Relaxed structures: Pnma YScO3(100) on I-42d CuInS2(110)

2 cells of YScO3(100) on 2 of CuInS2(110), with [010] along [1-10]; the film is strained by +2.5% and −1.5% in the plane and −0.3% along its normal. The learned potential PET-MAD placed the film on the substrate, for up to three pairs of terminations. DFT then relaxed up to 6 Å on each side of the interface, with the rest of the substrate held and the rest of the film rigid, and the same atoms of each slab alone.

The interface (24 Cu, 24 In, 84 O, 48 S, 28 Sc and 28 Y atoms), relaxed in r2SCAN+rVV10:
236
Lattice="4.4591 6.3681 0 -9.0945 6.3681 0 0 0 56" pbc="T T F"
S 1.046 3.769 6.936
S -1.272 10.137 6.936
S -1.075 0.843 7.06
S -3.393 7.211 7.06
Cu -0.854 2.984 7.736
In -5.427 5.997 7.668
In 1.35 5.997 7.668
Cu -3.172 9.352 7.736
Cu -4.719 3.312 8.918
Cu 2.058 3.312 8.918
S -2.435 3.916 9.005
S -4.753 10.284 9.005
In -9.027 6.399 9.085
In -2.251 6.399 9.085
S -6.765 7.344 9.225
S 0.012 7.344 9.225
S -5.639 4.064 10.911
S 1.138 4.064 10.911
In -1.183 3.179 11.02
Cu -5.688 6.367 11.02
Cu 1.089 6.367 11.02
In -3.501 9.547 11.02
S -3.504 7.072 11.145
S 3.273 7.072 11.145
S -6.908 7.072 12.857
S -0.131 7.072 12.857
Cu 0 0 12.969
In -4.547 3.184 12.969
In 2.229 3.184 12.969
Cu -2.318 6.368 12.969
S -2.231 4.072 13.082
S -4.549 10.441 13.082
S -1.072 0.888 14.8
S -3.39 7.256 14.8
Cu -1.159 3.184 14.913
In -5.706 6.368 14.913
In 1.071 6.368 14.913
Cu -3.477 9.552 14.913
S 1.028 3.888 15.026
S -1.29 10.256 15.026
S -2.36 3.888 16.744
S -4.678 10.256 16.744
In 0 0 16.856
Cu -4.547 3.184 16.856
Cu 2.23 3.184 16.856
In -2.318 6.368 16.856
S -6.778 7.256 16.969
S -0.001 7.257 16.969
S -5.619 4.072 18.687
S 1.157 4.073 18.687
In -1.159 3.184 18.8
Cu -5.706 6.368 18.8
Cu 1.071 6.368 18.8
In -3.477 9.552 18.8
S -3.519 7.072 18.913
S 3.257 7.072 18.913
S -6.908 7.072 20.631
S -0.131 7.072 20.631
Cu 0 0 20.743
In -4.547 3.184 20.743
In 2.23 3.184 20.743
Cu -2.318 6.368 20.743
S -2.231 4.072 20.856
S -4.549 10.441 20.856
S -1.072 0.888 22.574
S -3.39 7.256 22.574
Cu -1.159 3.184 22.687
In -5.706 6.368 22.687
In 1.071 6.368 22.687
Cu -3.477 9.552 22.687
S 1.028 3.888 22.8
S -1.29 10.256 22.8
S -2.348 3.892 24.527
S -4.716 10.264 24.452
Cu -4.535 3.212 24.629
In -2.312 6.372 24.649
Cu -6.871 9.497 24.611
In -0.001 0.011 24.651
S 0.003 7.287 24.721
S -6.76 7.223 24.791
S 1.158 4.108 26.398
In -3.417 9.502 26.408
S -5.604 4.137 26.454
Cu 1.13 6.408 26.513
In -1.13 3.193 26.567
Cu -5.733 6.435 26.716
S -3.511 7.041 26.727
S 3.304 7.101 26.737
In -0.193 9.229 28.322
In -6.684 9.648 28.331
S -0.062 6.843 28.389
S -4.408 10.529 28.376
Cu -2.251 6.267 28.491
Cu -8.923 6.448 28.491
S -2.321 3.898 28.681
S -6.716 7.18 28.702
O 1.796 3.804 30.277
O -0.82 9.75 30.275
O 3.746 6.642 30.359
O -2.844 6.937 30.36
Y -3.38 4.791 31.081
Y -7.966 7.878 31.076
Sc 0.215 4.733 31.248
Sc 2.335 7.799 31.225
Sc -4.412 7.869 31.225
O -3.923 9.808 31.19
O 0.696 6.67 31.273
Sc -2.246 10.904 31.256
O -0.554 2.813 31.52
O -5.161 5.913 31.539
Y -1.127 7.797 31.519
Y -5.597 11.127 31.547
O -3.206 2.921 32.333
O -1.56 5.289 32.291
O -7.824 6.007 32.303
O -6.167 8.37 32.344
O 1.254 4.49 32.957
O 2.918 6.934 32.996
O -3.399 7.621 32.998
O -1.669 10 32.952
Y -1.151 3.149 33.695
Y -5.68 6.367 33.702
O -0.549 7.484 33.753
O -5.078 10.67 33.757
Sc 0.02 9.453 34.049
Sc -2.206 6.282 34.072
Sc -6.744 9.47 34.054
Sc -4.521 12.644 34.083
O 0.643 1.919 34.33
O -3.912 5.093 34.326
Y 1.238 6.275 34.352
Y -3.33 9.408 34.368
O -2.76 2.524 35.147
O -1.124 4.878 35.153
O -7.29 5.745 35.159
O -5.647 8.087 35.157
O 1.752 4.128 35.793
O 3.394 6.472 35.791
O -2.796 7.312 35.793
O -1.153 9.655 35.791
Y -3.254 4.649 36.543
Y -7.801 7.833 36.543
O 0.589 6.7 36.559
O -3.959 9.884 36.559
Sc 0.061 4.695 36.888
Sc -4.486 7.879 36.888
Sc 2.292 7.877 36.889
Sc -2.255 11.061 36.889
O -0.467 2.691 37.217
O -5.014 5.875 37.217
Y -1.171 7.921 37.229
Y -5.718 11.105 37.229
O -3.272 2.915 37.981
O -1.633 5.264 37.978
O -7.819 6.099 37.981
O -6.18 8.448 37.978
O 1.228 4.509 38.643
O 2.87 6.853 38.645
O -3.319 7.693 38.643
O -1.677 10.037 38.645
Y -1.128 3.148 39.395
Y -5.675 6.332 39.395
O -0.513 7.466 39.407
O -5.06 10.65 39.407
Sc -2.216 6.286 39.734
Sc -6.763 9.47 39.734
Sc 0.016 9.47 39.735
Sc -4.531 12.655 39.735
O 0.631 1.923 40.065
O -3.916 5.107 40.065
Y 1.25 6.242 40.08
Y -3.298 9.426 40.08
O -2.75 2.532 40.828
O -1.115 4.88 40.834
O -7.297 5.716 40.828
O -5.663 8.064 40.834
O 1.752 4.128 41.492
O 3.394 6.472 41.49
O -2.796 7.312 41.492
O -1.153 9.655 41.49
Y -3.254 4.649 42.241
Y -7.801 7.833 42.241
O 0.589 6.7 42.257
O -3.959 9.884 42.257
Sc 0.061 4.695 42.587
Sc -4.486 7.879 42.587
Sc 2.292 7.877 42.587
Sc -2.255 11.061 42.587
O -0.467 2.691 42.915
O -5.014 5.875 42.915
Y -1.171 7.921 42.927
Y -5.718 11.105 42.927
O -3.272 2.915 43.68
O -1.633 5.264 43.676
O -7.819 6.099 43.68
O -6.18 8.448 43.676
O 1.243 4.495 44.301
O 2.883 6.829 44.298
O -3.304 7.679 44.301
O -1.665 10.013 44.298
Y -1.122 3.151 45.059
Y -5.669 6.335 45.059
O -0.528 7.478 45.19
O -5.076 10.662 45.19
Sc -4.455 3.135 45.433
Sc -9.002 6.319 45.433
Sc -2.249 6.288 45.436
Sc -6.797 9.472 45.436
O 0.616 1.932 45.801
O -3.931 5.116 45.801
Y 1.292 6.206 45.793
Y -3.256 9.39 45.793
O -2.739 2.493 46.445
O -1.064 4.894 46.449
O -7.286 5.677 46.445
O -5.611 8.078 46.449
O 1.671 4.196 47.133
O 3.308 6.534 47.13
O -2.876 7.38 47.133
O -1.239 9.718 47.13
O 0.732 6.595 48.03
O -3.815 9.779 48.03
Y -3.418 4.76 48.079
Y -7.966 7.944 48.079
Sc -2.263 1.72 48.207
Sc -0.17 4.71 48.209
Sc -6.81 4.904 48.207
Sc -4.717 7.894 48.209
Y -1.012 7.82 48.367
Y -5.559 11.004 48.367
O -0.568 2.762 48.655
O -5.115 5.946 48.655
O -3.738 2.788 49.056
O -1.675 5.735 49.057
O -8.285 5.972 49.056
O -6.222 8.919 49.057

The strained slab of Pnma YScO3(100) alone (84 O, 28 Sc and 28 Y atoms), relaxed in r2SCAN+rVV10:
140
Lattice="4.4591 6.3681 0 -9.0945 6.3681 0 0 0 32" pbc="T T F"
O 1.804 3.655 6.682
O 3.863 6.596 6.683
O -2.743 6.839 6.682
O -0.684 9.78 6.683
O 0.693 6.624 7.078
O -3.854 9.808 7.078
Y -3.406 4.749 7.364
Y -7.953 7.933 7.364
Sc 0.3 4.676 7.527
Sc 2.389 7.66 7.528
Sc -4.247 7.86 7.527
Sc -2.158 10.844 7.528
O -0.612 2.793 7.691
O -5.159 5.977 7.691
Y -1.001 7.81 7.666
Y -5.548 10.995 7.666
O -3.176 2.841 8.598
O -1.534 5.186 8.597
O -7.724 6.025 8.598
O -6.081 8.37 8.597
O 1.199 4.486 9.287
O 2.876 6.881 9.287
O -3.348 7.67 9.287
O -1.671 10.065 9.287
Y -1.154 3.172 9.936
Y -5.701 6.356 9.936
O -0.479 7.444 9.936
O -5.026 10.629 9.936
Sc -2.163 6.275 10.297
Sc 0.045 9.427 10.3
Sc -6.71 9.459 10.297
Sc -4.502 12.611 10.3
O 0.662 1.9 10.524
O -3.885 5.084 10.524
Y 1.259 6.228 10.684
Y -3.288 9.412 10.684
O -2.745 2.547 11.431
O -1.109 4.884 11.431
O -7.293 5.731 11.431
O -5.657 8.068 11.431
O 1.768 4.118 12.057
O 3.41 6.461 12.055
O -2.78 7.302 12.057
O -1.137 9.645 12.055
Y -3.238 4.638 12.807
O 0.605 6.689 12.822
Y -7.785 7.822 12.807
O -3.943 9.873 12.822
Sc 0.077 4.684 13.152
Sc -4.47 7.868 13.152
Sc 2.308 7.867 13.152
Sc -2.239 11.051 13.152
O -0.451 2.68 13.481
O -4.998 5.864 13.481
Y -1.155 7.91 13.493
Y -5.702 11.094 13.493
O -3.256 2.905 14.245
O -1.617 5.253 14.242
O -7.803 6.088 14.245
O -6.164 8.437 14.242
O 1.244 4.499 14.907
O 2.886 6.843 14.909
O -3.303 7.683 14.907
O -1.661 10.027 14.909
Y -1.112 3.138 15.659
Y -5.659 6.322 15.659
O -0.497 7.456 15.671
O -5.044 10.64 15.671
Sc -2.2 6.275 15.998
Sc -6.747 9.459 15.998
Sc 0.032 9.46 15.999
Sc -4.515 12.644 15.999
O 0.647 1.913 16.329
O -3.9 5.097 16.329
Y 1.266 6.232 16.344
Y -3.282 9.416 16.344
O -2.734 2.522 17.092
O -1.099 4.87 17.098
O -7.281 5.706 17.092
O -5.647 8.053 17.098
O 1.768 4.118 17.755
O 3.41 6.461 17.753
O -2.78 7.302 17.755
O -1.137 9.645 17.753
Y -3.238 4.638 18.505
O 0.605 6.689 18.521
Y -7.785 7.822 18.505
O -3.943 9.873 18.521
Sc 0.077 4.684 18.85
Sc -4.47 7.868 18.85
Sc 2.308 7.867 18.851
Sc -2.239 11.051 18.851
O -0.451 2.68 19.179
O -4.998 5.864 19.179
Y -1.155 7.91 19.191
Y -5.702 11.094 19.191
O -3.256 2.905 19.943
O -1.617 5.253 19.94
O -7.803 6.088 19.943
O -6.164 8.437 19.94
O 1.259 4.484 20.565
O 2.899 6.818 20.562
O -3.288 7.668 20.565
O -1.649 10.002 20.562
Y -1.106 3.14 21.323
Y -5.653 6.324 21.323
O -0.512 7.467 21.454
O -5.06 10.652 21.454
Sc -4.439 3.124 21.697
Sc -8.986 6.308 21.697
Sc -2.233 6.278 21.7
Sc -6.781 9.462 21.7
O 0.632 1.921 22.064
O -3.915 5.106 22.064
Y 1.308 6.195 22.057
Y -3.24 9.379 22.057
O -2.723 2.482 22.709
O -1.048 4.884 22.713
O -7.27 5.666 22.709
O -5.595 8.068 22.713
O 1.687 4.185 23.397
O 3.324 6.524 23.394
O -2.86 7.369 23.397
O -1.223 9.708 23.394
Y -3.402 4.749 24.343
O 0.748 6.585 24.294
Y -7.95 7.933 24.343
O -3.799 9.769 24.294
Sc -2.247 1.71 24.471
Sc -0.154 4.7 24.473
Sc -6.794 4.894 24.471
Sc -4.701 7.884 24.473
Y -0.996 7.81 24.63
Y -5.543 10.994 24.63
O -0.552 2.751 24.919
O -5.099 5.935 24.919
O -3.722 2.777 25.32
O -1.659 5.724 25.321
O -8.269 5.961 25.32
O -6.206 8.908 25.321
